Relaxed structures from a DFT study of gaseous RuF; name: ruthenium monofluoride

They can include metastable forms and fragments. An ion may have rearranged or come apart. Learned potentials proposed many of the starting structures.

The neutral form of RuF (1 F and 1 Ru atoms, quartet), relaxed in ωB97X-D3(BJ):
2
pbc="F F F"
Ru -0.064 -0.277 -0.914
F 0.064 0.277 0.914

The cation of RuF (1 F and 1 Ru atoms, charge +1, quintet), relaxed in ωB97X-D3(BJ):
2
pbc="F F F"
Ru -0.065 -0.253 -0.871
F 0.065 0.253 0.871

The anion of RuF (1 F and 1 Ru atoms, charge -1, quintet), relaxed in ωB97X-D3(BJ):
2
pbc="F F F"
Ru -0.052 -0.3 -0.957
F 0.052 0.3 0.957
